Relaxed point defects in TlSrVO4 (P212121)

Each is one defect in a periodic cell, named by the atoms that it adds and removes. Nearby atoms may have rearranged, and its site needn't be the most stable one. Unless it was free, the lattice is the bulk crystal's, which may come from another functional.

One interstitial V atom (O32Sr8Tl8V9, charge +4, atomic moments summing to 0.9 μB), loosely relaxed in r2SCAN:
57
Lattice="5.8633 -7.5717 0 -5.8633 -7.5717 0 0 0 -10.0103" pbc="T T T"
O -0.489 -13.154 -9.38
Tl -0.481 -10.313 -9.403
O -0.275 -5.695 -9.272
V -0.11 -14.901 -9.186
O 2.516 -11.186 -9.154
O -2.957 -10.958 -9.227
V 0.047 -7.376 -9.183
Tl 0.079 -3.179 -9.208
V 1.239 -12.624 -8.865
O 1.557 -7.704 -8.436
O -4.385 -6.919 -8.423
O -1.279 -8.062 -8.29
O 4.571 -7.991 -8.213
Sr 2.968 -5.673 -7.93
Sr -2.131 -5.854 -7.474
O 1.242 -12.13 -7.117
Sr 2.83 -9.462 -7.077
Sr -3.021 -9.517 -6.918
O 1.41 -4.191 -6.66
O -1.506 -11.486 -6.594
O -1.407 -3.728 -6.616
V 0.053 -11.288 -5.961
O 0.475 -9.657 -5.909
O 2.929 -7.226 -5.788
V 0.101 -3.514 -5.78
Tl 0.105 -14.568 -5.699
O -2.965 -7.265 -5.717
Tl 0.334 -6.966 -5.631
O 0.509 -1.866 -5.584
O 3.344 -9.547 -4.4
O 0.047 -11.81 -4.343
O -2.494 -9.524 -4.293
V 3.042 -7.886 -4.192
Tl 2.974 -4.464 -4.2
Tl -2.75 -4.45 -4.187
O -0.03 -4.193 -4.198
V -2.853 -7.857 -4.103
O 1.517 -7.579 -3.402
O 4.381 -7.291 -3.296
O -4.331 -7.554 -3.244
O -1.509 -7.216 -3.239
Sr -0.166 -9.475 -3.074
Sr -0.112 -1.921 -2.933
Sr -0.006 -13.243 -2.228
Sr 0.216 -5.724 -2.075
O 1.624 -10.808 -1.897
O -1.511 -11.198 -1.634
O 1.464 -3.42 -1.634
O -1.552 -3.884 -1.513
V 2.745 -11.524 -0.892
Tl 2.809 -8.22 -0.87
Tl -2.987 -8.102 -0.875
O 0.067 -8.012 -0.781
V 2.854 -4.026 -0.84
O 2.62 -5.716 -0.714
O -0.009 -0.438 -0.701
O -3.838 -5.554 -0.584

One interstitial Tl atom (O32Sr8Tl9V8, charge +3), loosely relaxed in r2SCAN:
57
Lattice="5.8633 -7.5717 0 -5.8633 -7.5717 0 0 0 -10.0103" pbc="T T T"
Tl 1.534 -9.364 -9.969
O 3.042 -11.062 -9.255
O -0.448 -13.156 -9.226
O -2.782 -11.003 -9.217
O -0.507 -5.571 -9.225
Tl -0.073 -3.098 -9.206
V -0.145 -14.849 -9.105
V -0.236 -7.231 -9.106
Tl -0.47 -10.909 -8.874
O -1.572 -7.92 -8.308
O 4.361 -7.925 -8.296
O 1.268 -7.653 -8.288
O -4.527 -7.633 -8.342
Sr -2.855 -5.682 -7.877
Sr 2.954 -5.742 -7.866
Sr -3.182 -9.447 -7.001
Sr 2.951 -9.506 -6.852
O -1.354 -11.318 -6.772
O 1.465 -11.667 -6.688
O 1.453 -4.151 -6.696
O -1.425 -3.94 -6.593
V 0.12 -11.072 -5.813
O -2.994 -7.187 -5.76
V 0.084 -3.582 -5.825
Tl 0.141 -14.463 -5.727
O 2.913 -7.199 -5.702
Tl 0.048 -6.915 -5.744
O 0.317 -1.89 -5.68
O 0.455 -9.423 -5.562
O -0.027 -11.763 -4.253
O -2.578 -9.508 -4.34
O 3.383 -9.485 -4.291
V -2.869 -7.825 -4.163
Tl -2.741 -4.504 -4.228
Tl 3.015 -4.457 -4.225
O 0.06 -4.201 -4.213
V 2.995 -7.838 -4.121
O 1.518 -7.599 -3.274
O -4.361 -7.517 -3.338
O -1.488 -7.216 -3.339
O 4.31 -7.174 -3.127
Sr -0.22 -9.478 -3.019
Sr -0.008 -1.954 -3.002
Sr 0.293 -13.209 -2.123
Sr 0.172 -5.713 -2.095
O -1.465 -11.373 -1.658
O 1.637 -11.004 -1.714
O 1.588 -3.454 -1.66
O -1.388 -3.777 -1.645
Tl 3.388 -7.797 -1.128
V -2.868 -4.149 -0.872
Tl -3.039 -8.293 -0.77
V 2.932 -4.08 -0.829
O -0.159 -0.294 -0.756
O -0.173 -7.872 -0.729
O -3.243 -5.795 -0.746
O 2.559 -5.769 -0.609

One interstitial Tl atom (O32Sr8Tl9V8, charge +1), loosely relaxed in r2SCAN:
57
Lattice="5.8633 -7.5717 0 -5.8633 -7.5717 0 0 0 -10.0103" pbc="T T T"
O -0.95 -5.463 -9.722
Tl -0.388 -10.818 -9.542
O -0.367 -13.261 -9.38
Tl -0.083 -3.148 -9.371
V -0.271 -6.967 -9.346
V -0.058 -14.945 -9.219
O -2.992 -11.175 -9.243
O 2.923 -10.997 -9.169
O 1.256 -6.702 -8.632
O 4.439 -7.954 -8.359
O -4.427 -7.703 -8.412
O -1.31 -7.815 -8.229
Sr -2.958 -5.659 -7.914
Sr 3.288 -5.691 -7.806
Tl 1.005 -8.99 -7.724
Sr -2.985 -9.496 -7.1
Sr 3.738 -9.705 -6.816
O -1.206 -11.476 -6.679
O -1.102 -4.329 -6.619
O 1.77 -4.17 -6.523
O 1.666 -11.552 -6.418
O 0.205 -2 -5.851
O 2.965 -7.38 -5.832
O -2.997 -7.247 -5.81
V 0.293 -3.72 -5.804
Tl 0.15 -14.459 -5.688
V 0.153 -11.129 -5.684
Tl -0.002 -6.841 -5.598
O 0.128 -9.446 -5.358
O -2.74 -9.557 -4.377
O 3.351 -9.585 -4.279
V -2.934 -7.878 -4.206
V 2.987 -7.903 -4.188
Tl 3.09 -4.554 -4.161
O 0.231 -4.174 -4.152
O 0.047 -11.865 -4.133
Tl -2.903 -4.509 -4.09
O -4.43 -7.507 -3.405
O 1.497 -7.548 -3.391
O -1.55 -7.274 -3.36
O 4.345 -7.244 -3.361
Sr -0.202 -1.901 -2.971
Sr -0.193 -9.439 -2.871
Sr 0.052 -5.642 -2.175
Sr 0.081 -13.284 -2.044
O -1.605 -11.242 -1.676
O -1.628 -3.649 -1.685
O 1.425 -10.873 -1.572
O 1.359 -3.293 -1.588
O 2.433 -5.703 -1.061
V 2.735 -4.048 -0.902
Tl -3.104 -8.165 -0.843
Tl 2.726 -8.165 -0.78
O -0.039 -7.849 -0.797
V -3.073 -4.007 -0.783
O -0.006 -0.427 -0.81
O -3.516 -5.671 -0.745

One interstitial Tl atom (O32Sr8Tl9V8, charge +2, atomic moments summing to 0.9 μB), loosely relaxed in r2SCAN:
57
Lattice="5.8633 -7.5717 0 -5.8633 -7.5717 0 0 0 -10.0103" pbc="T T T"
Tl 1.593 -9.313 -9.926
O -0.465 -13.225 -9.251
O 3.086 -11.122 -9.264
O -2.887 -11.005 -9.2
O -0.566 -5.537 -9.239
Tl -0.087 -3.102 -9.201
V -0.131 -14.909 -9.117
V -0.279 -7.197 -9.102
Tl -0.462 -10.901 -8.891
O 4.346 -7.993 -8.347
O -1.614 -7.891 -8.298
O -4.536 -7.647 -8.284
O 1.2 -7.55 -8.232
Sr 2.957 -5.756 -7.889
Sr -2.887 -5.686 -7.87
Sr -3.168 -9.455 -6.991
Sr 2.908 -9.527 -6.882
O 1.433 -11.675 -6.673
O -1.404 -11.371 -6.665
O 1.439 -4.171 -6.698
O -1.432 -3.921 -6.595
V 0.092 -11.081 -5.782
O 2.906 -7.218 -5.764
Tl 0.047 -6.912 -5.754
V 0.082 -3.58 -5.828
Tl 0.14 -14.459 -5.722
O -2.966 -7.196 -5.746
O 0.349 -1.892 -5.671
O 0.412 -9.423 -5.551
O -2.566 -9.514 -4.308
O 3.391 -9.483 -4.331
O -0.004 -11.747 -4.203
V 3.031 -7.825 -4.171
Tl -2.743 -4.493 -4.209
Tl 3.039 -4.461 -4.229
O 0.053 -4.197 -4.218
V -2.848 -7.828 -4.147
O 1.569 -7.564 -3.293
O -4.339 -7.505 -3.331
O -1.465 -7.221 -3.325
O 4.393 -7.137 -3.293
Sr -0.177 -9.466 -2.966
Sr -0.015 -1.935 -3.006
Sr 0.3 -13.21 -2.088
Sr 0.192 -5.71 -2.098
O 1.666 -11.037 -1.715
O -1.379 -3.805 -1.679
O 1.566 -3.425 -1.7
O -1.473 -11.363 -1.602
Tl 3.437 -7.769 -1.202
V -2.848 -4.185 -0.878
Tl -3.027 -8.297 -0.766
V 2.883 -4.048 -0.82
O -0.016 -0.33 -0.761
O -0.201 -7.836 -0.717
O -3.265 -5.827 -0.745
O 2.497 -5.727 -0.612

O in place of one Sr atom (O33Sr7Tl8V8, charge -2), loosely relaxed in r2SCAN:
56
Lattice="5.8633 -7.5717 0 -5.8633 -7.5717 0 0 0 -10.0103" pbc="T T T"
Tl -0.181 -10.684 -9.378
O -0.496 -5.599 -9.396
O -0.569 -13.254 -9.328
O 3.041 -10.785 -9.298
O -3.032 -10.931 -9.238
V -0.156 -7.268 -9.233
V -0.161 -14.891 -9.149
Tl -0.057 -3.132 -9.117
O -1.481 -7.925 -8.361
O 1.365 -7.535 -8.446
O -4.538 -7.54 -8.327
O 4.469 -7.838 -8.049
Sr -2.825 -5.605 -8.018
Sr 3.061 -5.623 -7.948
Sr -3.1 -9.469 -7.068
Sr 2.773 -9.417 -7.135
O 1.424 -11.647 -6.876
O -1.402 -11.345 -6.889
O 1.387 -4.177 -6.72
O -1.436 -3.815 -6.66
V 0.06 -10.995 -6.037
O 0.389 -9.313 -5.928
O -2.957 -7.077 -5.889
Tl 0.088 -6.826 -5.878
O 2.811 -7.104 -5.841
V 0.067 -3.533 -5.832
Tl 0.087 -14.422 -5.731
O 0.386 -1.855 -5.689
O -2.391 -9.412 -4.579
O 3.18 -9.488 -4.506
O 0.062 -11.563 -4.434
V -2.813 -7.79 -4.315
V 2.899 -7.806 -4.275
Tl -2.969 -4.42 -4.235
O -0.062 -4.151 -4.233
O -4.318 -7.671 -3.51
O 1.417 -7.486 -3.428
O 4.264 -7.292 -3.399
O -1.528 -7.124 -3.35
Sr -0.207 -9.444 -3.097
Sr -0.206 -1.843 -3
Tl -0.084 -13.062 -2.231
Sr 0.147 -5.58 -2.15
O -1.563 -3.743 -1.778
O 1.552 -10.737 -1.723
O -1.657 -10.919 -1.644
O 1.333 -3.221 -1.631
Tl -2.939 -8.023 -0.99
O -5.454 -7.77 -0.954
Tl 2.562 -8.113 -0.916
O 2.5 -5.544 -0.888
V -3.015 -3.904 -0.862
V 2.742 -3.846 -0.889
O -0.094 -7.877 -0.839
O -3.378 -5.548 -0.558
O 5.067 -8.528 -0.497

O in place of one Sr atom (O33Sr7Tl8V8, charge -4), relaxed in r2SCAN:
56
Lattice="5.8633 -7.5717 0 -5.8633 -7.5717 0 0 0 -10.0103" pbc="T T T"
O -4.442 -5.896 -9.725
Tl 0.087 -11.215 -9.462
V 0.131 -14.619 -9.28
O 3.051 -11.141 -9.238
O -3.055 -10.944 -9.188
V -0.088 -7.427 -9.188
O -0.176 -5.732 -9.155
O -1.02 -13.298 -9.081
Tl -0.124 -2.675 -9.087
O -1.518 -7.974 -8.398
O 1.386 -7.865 -8.402
O 4.497 -8.128 -8.295
O -4.613 -7.845 -8.1
Sr 2.728 -5.716 -7.993
Sr -2.782 -5.754 -7.924
Sr 2.781 -9.547 -7.167
Sr -3.018 -9.531 -7.107
O 1.359 -11.77 -6.751
O -1.539 -11.591 -6.637
O -1.467 -3.958 -6.563
O 1.394 -4.112 -6.541
Tl -0.217 -14.629 -6.152
O 0.113 -9.389 -6.096
V -0.031 -11.081 -5.985
O -2.797 -7.262 -5.851
O 2.816 -7.266 -5.857
Tl 0.026 -6.893 -5.761
V -0.015 -3.583 -5.708
O 0.142 -1.888 -5.523
O 2.742 -9.654 -4.517
O -2.689 -9.64 -4.474
O -0.017 -11.504 -4.313
V 2.816 -7.967 -4.268
V -2.769 -7.942 -4.269
Tl -3.318 -4.65 -4.083
Tl 3.343 -4.605 -4.06
O -0.065 -4.202 -4.104
O -1.337 -7.436 -3.463
O 4.232 -7.553 -3.434
O -4.157 -7.507 -3.38
O 1.404 -7.442 -3.421
Sr 0.056 -1.715 -2.966
Sr -0.004 -9.518 -2.799
Sr 0.152 -5.646 -2.016
O 1.676 -11.001 -1.726
O 1.424 -3.283 -1.656
O -1.632 -11.061 -1.644
O -1.471 -2.942 -1.533
O -2.228 -5.49 -1.342
Tl -3.085 -7.811 -0.914
V -2.736 -3.904 -0.931
O -0.05 -7.921 -0.825
O 2.433 -5.583 -0.769
V 2.776 -3.902 -0.813
Tl 3.178 -8.086 -0.654
O -0.028 -0.409 -0.712

O in place of one Sr atom (O33Sr7Tl8V8, charge -1, atomic moments summing to 0.9 μB), loosely relaxed in r2SCAN:
56
Lattice="5.8633 -7.5717 0 -5.8633 -7.5717 0 0 0 -10.0103" pbc="T T T"
O -0.459 -5.593 -9.367
O -0.568 -13.21 -9.323
O -2.997 -10.917 -9.285
O 2.974 -10.822 -9.31
Tl -0.175 -10.667 -9.335
V -0.151 -7.27 -9.23
Tl -0.08 -3.136 -9.156
V -0.178 -14.848 -9.141
O -1.502 -7.914 -8.39
O 1.357 -7.582 -8.435
O -4.552 -7.538 -8.355
O 4.442 -7.827 -8.093
Sr -2.818 -5.603 -8.012
Sr 3.019 -5.615 -7.951
Sr -3.087 -9.464 -7.058
Sr 2.744 -9.412 -7.11
O 1.409 -11.65 -6.824
O -1.405 -11.363 -6.848
O 1.363 -4.138 -6.79
O -1.445 -3.775 -6.702
V 0.041 -11.044 -5.965
O -2.93 -7.084 -5.894
V 0.056 -3.514 -5.868
O 0.354 -9.362 -5.81
O 2.813 -7.089 -5.817
Tl 0.089 -6.833 -5.847
Tl 0.093 -14.418 -5.746
O 0.386 -1.842 -5.686
O -2.459 -9.402 -4.516
O 3.247 -9.439 -4.47
O 0.034 -11.652 -4.358
V -2.831 -7.762 -4.305
O -0.077 -4.16 -4.276
V 2.935 -7.765 -4.245
Tl -2.931 -4.394 -4.247
O -4.346 -7.56 -3.52
O 1.446 -7.49 -3.395
O 4.302 -7.208 -3.368
O -1.524 -7.127 -3.347
Sr -0.223 -9.444 -3.093
Sr -0.164 -1.847 -3.055
Tl -0.104 -13.044 -2.283
Sr 0.122 -5.575 -2.148
O -1.564 -3.695 -1.756
O -1.582 -11.136 -1.688
O 1.49 -10.859 -1.743
O 1.402 -3.257 -1.69
Tl -2.923 -8.056 -0.995
O -5.454 -7.608 -1.042
Tl 2.55 -8.154 -0.924
V -3.026 -3.946 -0.874
V 2.763 -3.92 -0.898
O -0.096 -7.871 -0.844
O 2.433 -5.597 -0.782
O 5.145 -8.405 -0.578
O -3.294 -5.613 -0.585

O in place of one Sr atom (O33Sr7Tl8V8, charge -3, atomic moments summing to 0.9 μB), loosely relaxed in r2SCAN:
56
Lattice="5.8633 -7.5717 0 -5.8633 -7.5717 0 0 0 -10.0103" pbc="T T T"
O -0.428 -13.243 -9.355
Tl -0.169 -10.709 -9.393
O -3.048 -10.913 -9.271
O 2.916 -10.848 -9.285
O -0.424 -5.53 -9.282
Tl -0.125 -2.946 -9.272
V -0.146 -14.929 -9.22
V -0.151 -7.208 -9.197
O -1.505 -7.878 -8.378
O 1.373 -7.568 -8.45
O -4.585 -7.524 -8.171
O 4.462 -7.853 -8.093
Sr -2.883 -5.626 -8.023
Sr 3.061 -5.626 -8.004
Sr 2.744 -9.408 -7.159
Sr -3.133 -9.444 -7.096
O -1.423 -11.364 -6.898
O 1.415 -11.63 -6.834
O 1.366 -4.128 -6.728
O -1.459 -3.771 -6.652
V 0.023 -10.993 -6.025
Tl 0.046 -14.443 -5.882
O 0.312 -9.303 -5.935
O -2.926 -7.081 -5.877
O 2.76 -7.107 -5.893
Tl 0.058 -6.767 -5.857
V 0.047 -3.488 -5.829
O 0.376 -1.813 -5.679
O -2.4 -9.423 -4.562
O 3.023 -9.49 -4.54
O 0.034 -11.55 -4.418
V -2.797 -7.792 -4.307
V 2.857 -7.796 -4.32
Tl -3.002 -4.412 -4.266
O -0.083 -4.122 -4.233
O -4.284 -7.645 -3.473
O 4.266 -7.3 -3.527
O 1.402 -7.414 -3.444
O -1.474 -7.118 -3.409
Sr -0.197 -9.464 -3.082
Sr -0.174 -1.736 -2.8
Sr 0.133 -5.559 -2.157
Tl -0.039 -13.28 -2.144
O 1.545 -10.873 -1.762
O -1.608 -11.035 -1.651
O -1.502 -3.644 -1.683
O 1.391 -3.35 -1.719
Tl -2.804 -8.111 -0.996
Tl 2.485 -8.185 -0.899
V -2.996 -3.944 -0.867
V 2.779 -3.916 -0.893
O -0.09 -7.772 -0.822
O 2.524 -5.608 -0.771
O 4.702 -8.091 -0.682
O -4.992 -8.122 -0.598
O -3.187 -5.618 -0.613

O in place of one V atom (O33Sr8Tl8V7, charge +1), loosely relaxed in r2SCAN:
56
Lattice="5.8633 -7.5717 0 -5.8633 -7.5717 0 0 0 -10.0103" pbc="T T T"
O -0.378 -13.165 -9.386
O 2.916 -10.973 -9.25
Tl -0.255 -3.081 -9.317
V -0.059 -7.495 -9.197
O -0.289 -5.791 -9.244
O 2.338 -3.404 -9.232
V -0.082 -14.839 -9.131
Tl -0.385 -10.919 -8.825
O -1.458 -8.174 -8.442
O 1.404 -7.858 -8.346
O 4.405 -7.838 -8.287
O -4.471 -7.518 -8.28
Sr 2.785 -5.752 -8.11
Sr -2.676 -5.718 -8.02
O -1.783 -11.404 -7.197
O 1.257 -11.278 -7.209
Sr -3.271 -9.389 -7.143
Sr 3.02 -9.429 -7.054
O -1.298 -3.986 -6.68
O 1.622 -4.315 -6.257
O 0.692 -11.119 -5.951
O -2.899 -7.088 -5.816
Tl 0.206 -14.231 -5.658
Tl 0.14 -7.051 -5.709
O 3.099 -6.843 -5.652
V 0.094 -3.622 -5.711
O 0.356 -1.942 -5.67
O 0.786 -9.791 -5.536
Tl -2.217 -11.844 -5.147
O -2.584 -9.481 -4.521
O 3.478 -9.375 -4.495
V -2.838 -7.804 -4.246
V 3.079 -7.738 -4.154
Tl -2.88 -4.302 -4.148
O -0.212 -4.167 -4.124
O -0.882 -11.886 -3.656
O 1.508 -7.576 -3.431
O -4.335 -7.479 -3.425
O -1.473 -7.251 -3.351
O 4.33 -7.249 -3.112
Sr -0.209 -9.579 -2.933
Sr -0.11 -1.855 -2.949
Sr 0.216 -5.707 -2.072
Sr 0.013 -13.228 -1.92
O 1.646 -3.4 -1.901
O 1.525 -11.046 -1.785
O -1.501 -3.776 -1.606
O -1.335 -10.95 -0.911
Tl -3.055 -8.196 -0.873
Tl 2.809 -8.303 -0.832
O 0.09 -8.014 -0.814
V -3.034 -4.065 -0.832
V 2.815 -3.924 -0.773
O 2.665 -5.631 -0.72
O 0.034 -0.402 -0.687
O -3.31 -5.735 -0.589

O in place of one V atom (O33Sr8Tl8V7, charge +3), loosely relaxed in r2SCAN:
56
Lattice="5.8633 -7.5717 0 -5.8633 -7.5717 0 0 0 -10.0103" pbc="T T T"
O -0.349 -13.098 -9.438
O -2.51 -11.073 -9.353
O 3.132 -10.948 -9.29
V -0.085 -14.81 -9.24
Tl -0.163 -3.281 -9.2
V -0.089 -7.722 -9.097
O -0.593 -6.106 -8.851
O 1.52 -7.919 -8.56
O 4.441 -7.849 -8.377
O -4.452 -7.613 -8.447
O -1.109 -8.892 -8.254
Tl -0.533 -11.118 -8.236
Sr 2.746 -5.804 -8.027
Sr -2.901 -5.607 -7.907
O 1.302 -11.404 -7.316
Sr 2.91 -9.444 -7.158
Sr -3.314 -9.51 -7.088
O 1.153 -4.197 -6.911
O -1.971 -11.671 -6.557
O -1.601 -3.868 -6.431
Tl 0.129 -14.4 -5.86
O 2.72 -7.224 -5.864
O -2.951 -7.252 -5.833
V 0.008 -3.584 -5.807
Tl 0.005 -6.877 -5.714
O 0.343 -1.909 -5.674
O 0.32 -10.673 -5.482
O 1.109 -9.632 -5.127
Tl -2.206 -11.805 -4.466
O 0.228 -11.536 -4.414
O -2.626 -9.566 -4.329
V -2.891 -7.836 -4.219
V 2.986 -7.506 -4.203
O 0.157 -4.267 -4.227
Tl -2.838 -3.933 -4.121
O 3.707 -9.043 -3.991
O 4.107 -6.245 -3.656
O -4.382 -7.45 -3.432
O 1.473 -7.393 -3.4
O -1.539 -7.203 -3.383
Sr 0.083 -1.96 -2.947
Sr -0.129 -9.366 -2.769
O -1.686 -11.44 -2.21
Sr 0.116 -5.713 -2.056
Sr 0.219 -13.223 -2.028
O -1.573 -3.796 -1.804
O 1.465 -10.988 -1.685
O 1.484 -3.435 -1.504
V 2.938 -4.107 -0.955
V -3.02 -4.034 -0.854
Tl 2.883 -8.307 -0.829
Tl -3.066 -8.203 -0.775
O -0.078 -7.98 -0.78
O -0.041 -0.306 -0.832
O 2.528 -5.73 -0.712
O -3.33 -5.696 -0.642

O in place of one V atom (O33Sr8Tl8V7, charge -1, atomic moments summing to 1.6 μB), loosely relaxed in r2SCAN:
56
Lattice="5.8633 -7.5717 0 -5.8633 -7.5717 0 0 0 -10.0103" pbc="T T T"
O -0.457 -13.241 -9.377
O -3.06 -10.922 -9.323
O 3.054 -10.906 -9.297
Tl -0.121 -3.129 -9.29
V -0.122 -14.92 -9.201
V -0.092 -7.421 -9.158
O -0.318 -5.72 -9.225
O -1.481 -8.052 -8.371
O 4.386 -7.995 -8.379
O 1.381 -7.82 -8.35
O -4.484 -7.637 -8.397
Tl -0.098 -11.141 -8.133
Sr 2.886 -5.74 -8.092
Sr -2.698 -5.706 -8.028
Sr -3.159 -9.512 -7.093
Sr 2.814 -9.546 -7.069
O 1.61 -11.862 -6.919
O -1.783 -11.621 -6.819
O 1.317 -4.273 -6.753
O -1.447 -3.846 -6.656
Tl 0.224 -14.019 -5.868
O -2.896 -7.153 -5.826
O 2.901 -7.215 -5.818
V 0.053 -3.566 -5.845
Tl 0.158 -6.889 -5.671
O 0.442 -1.906 -5.698
O 0.132 -10.794 -5.321
O 0.703 -9.552 -5.113
Tl 3.202 -4.437 -4.54
Tl -2.941 -4.339 -4.368
O -2.542 -9.421 -4.325
O 3.496 -9.435 -4.308
O -0.041 -4.227 -4.254
V 3.077 -7.774 -4.195
V -2.836 -7.742 -4.206
O -0.007 -11.499 -4.144
O 1.572 -7.488 -3.366
O -4.326 -7.389 -3.391
O 4.412 -7.062 -3.377
O -1.473 -7.114 -3.35
Sr -0.076 -1.837 -3.059
Sr -0.239 -9.386 -2.735
Sr 0.168 -5.635 -2.076
Sr 0.129 -13.182 -1.955
O 1.467 -3.392 -1.765
O -1.548 -11.297 -1.709
O 1.513 -10.946 -1.709
O -1.503 -3.732 -1.689
V -3 -4 -0.857
V 2.822 -4.008 -0.897
Tl 2.804 -8.254 -0.842
Tl -3.093 -8.22 -0.773
O 0.008 -7.917 -0.788
O -0.004 -0.376 -0.81
O 2.495 -5.693 -0.706
O -3.336 -5.677 -0.633

O in place of one V atom (O33Sr8Tl8V7, charge -3), loosely relaxed in r2SCAN:
56
Lattice="5.8633 -7.5717 0 -5.8633 -7.5717 0 0 0 -10.0103" pbc="T T T"
O -0.395 -13.305 -9.392
O -3.137 -10.959 -9.28
O -0.457 -5.722 -9.264
V -0.068 -14.977 -9.202
O 2.991 -10.99 -9.201
V -0.132 -7.405 -9.161
Tl -0.129 -3.18 -9.223
Tl -0.339 -10.82 -8.757
O 4.408 -8.027 -8.407
O -4.415 -7.711 -8.43
O -1.491 -8.04 -8.31
O 1.359 -7.735 -8.342
Sr 2.977 -5.749 -8.044
Sr -2.811 -5.721 -7.932
Sr -3.165 -9.606 -7.017
Sr 2.973 -9.43 -7.019
O -1.723 -11.642 -6.838
O 1.243 -4.397 -6.816
O -1.499 -3.926 -6.651
O 1.536 -11.386 -6.609
O 0.517 -10.328 -6.315
Tl -0.063 -13.293 -5.873
O -2.891 -7.046 -5.778
V 0.018 -3.697 -5.841
O 3 -7.152 -5.746
Tl 0.203 -7.006 -5.737
O 0.429 -2.044 -5.7
O 1.041 -9.432 -5.3
O -2.497 -9.422 -4.485
Tl 3.359 -4.409 -4.427
O 3.575 -9.459 -4.304
Tl 2.504 -11.878 -4.212
V -2.817 -7.751 -4.217
V 3.099 -7.821 -4.152
O -0.012 -4.331 -4.245
O -0.049 -11.922 -3.939
O 1.572 -7.619 -3.332
O -4.27 -7.539 -3.305
O -1.447 -7.225 -3.317
O 4.363 -7.169 -3.206
Sr -0.075 -1.893 -3.088
Sr -0.177 -9.643 -3.046
Sr 0.143 -5.704 -2.126
Sr 0.105 -13.242 -1.974
O 1.434 -3.405 -1.757
O 1.579 -10.906 -1.664
O -1.578 -11.254 -1.575
O -1.471 -3.779 -1.573
V 2.767 -4.026 -0.868
Tl 2.75 -8.283 -0.825
Tl -3.051 -8.245 -0.829
O -0.02 -7.958 -0.774
V -2.989 -4.042 -0.791
O 0.025 -0.47 -0.794
O 2.464 -5.718 -0.704
O -3.354 -5.715 -0.607

O in place of one V atom (O33Sr8Tl8V7, charge -5), loosely relaxed in r2SCAN:
56
Lattice="5.8633 -7.5717 0 -5.8633 -7.5717 0 0 0 -10.0103" pbc="T T T"
O -0.457 -13.333 -9.317
O 3.032 -10.979 -9.294
O -0.428 -5.697 -9.335
O -3.119 -10.953 -9.242
V -0.125 -7.386 -9.223
V 5.75 -7.434 -9.181
Tl -0.143 -3.165 -9.215
O -4.438 -7.757 -8.454
O 4.386 -8.101 -8.387
O -1.498 -7.999 -8.388
O 1.366 -7.695 -8.41
Tl -0.099 -10.866 -8.223
Sr 3.005 -5.755 -7.997
Sr -2.793 -5.723 -7.956
Sr 2.728 -9.585 -7.092
Sr -3.055 -9.614 -6.987
O 1.58 -11.857 -6.872
O 1.323 -4.253 -6.828
O -1.712 -11.687 -6.696
O -1.405 -3.796 -6.726
Tl -0.022 -13.421 -5.875
V 0.076 -3.583 -5.855
O 2.909 -7.251 -5.788
O -2.837 -7.235 -5.824
Tl 0.095 -6.893 -5.772
O 0.228 -9.252 -5.708
O 0.514 -1.944 -5.697
O 1.505 -9.523 -4.996
Tl 2.397 -11.881 -4.473
Tl 3.352 -4.521 -4.382
O -2.645 -9.472 -4.289
O 0.035 -4.213 -4.252
O 3.682 -9.532 -4.205
V 2.99 -7.945 -4.202
V -2.854 -7.775 -4.191
O -0.092 -11.972 -3.95
O -1.454 -7.216 -3.361
O 1.551 -7.525 -3.264
O -4.306 -7.44 -3.31
O 4.267 -7.191 -3.286
Sr -0.179 -9.648 -3.197
Sr -0.049 -1.846 -3.088
Sr 0.166 -5.675 -2.171
Sr 0.059 -13.233 -1.967
O 1.566 -10.905 -1.707
O 1.445 -3.392 -1.71
O -1.579 -11.237 -1.578
O -1.474 -3.81 -1.641
Tl 2.734 -8.272 -0.918
V -2.995 -4.055 -0.866
Tl -3.047 -8.254 -0.784
O -0.036 -7.944 -0.833
V 2.79 -4.009 -0.829
O -0.03 -0.445 -0.803
O 2.499 -5.707 -0.677
O -3.386 -5.727 -0.647

O in place of one V atom (O33Sr8Tl8V7, charge +2, atomic moments summing to 0.9 μB), loosely relaxed in r2SCAN:
56
Lattice="5.8633 -7.5717 0 -5.8633 -7.5717 0 0 0 -10.0103" pbc="T T T"
O -0.408 -13.158 -9.458
V -0.104 -14.851 -9.253
O -2.493 -11.07 -9.329
O 3.203 -10.909 -9.305
Tl -0.148 -3.213 -9.231
V -0.096 -7.707 -9.097
O -0.579 -6.086 -8.869
O 1.509 -7.92 -8.544
O -4.461 -7.617 -8.454
O 4.43 -7.911 -8.389
O -1.141 -8.85 -8.263
Tl -0.52 -11.122 -8.223
Sr 2.755 -5.816 -8.026
Sr -2.901 -5.597 -7.939
O 1.297 -11.47 -7.396
Sr -3.32 -9.521 -7.097
Sr 2.839 -9.492 -7.135
O 1.155 -4.191 -6.934
O -1.994 -11.683 -6.564
O -1.591 -3.867 -6.472
Tl 0.131 -14.368 -5.874
O 2.747 -7.228 -5.868
O -2.95 -7.267 -5.834
V 0.003 -3.584 -5.835
Tl 0.017 -6.883 -5.709
O 0.338 -1.907 -5.691
O 0.25 -10.596 -5.439
O 1.05 -9.537 -5.113
Tl -2.181 -11.813 -4.467
O 0.135 -11.457 -4.325
O -2.688 -9.584 -4.314
O 0.157 -4.269 -4.251
V -2.9 -7.852 -4.218
V 2.996 -7.507 -4.2
Tl -2.862 -4.133 -4.153
O 3.691 -9.042 -3.972
O 4.125 -6.251 -3.643
O -4.385 -7.437 -3.433
O 1.479 -7.359 -3.402
O -1.537 -7.236 -3.383
Sr 0.074 -1.978 -2.975
Sr -0.092 -9.367 -2.766
O -1.664 -11.445 -2.159
Sr 0.134 -5.704 -2.054
Sr 0.243 -13.202 -2.006
O -1.499 -3.797 -1.755
O 1.512 -10.967 -1.658
O 1.521 -3.409 -1.521
V 2.951 -4.101 -0.935
O -0.034 -0.335 -0.854
Tl 2.878 -8.308 -0.829
Tl -3.059 -8.191 -0.777
O -0.072 -7.969 -0.782
V -2.963 -4.018 -0.844
O 2.507 -5.72 -0.695
O -3.302 -5.682 -0.611
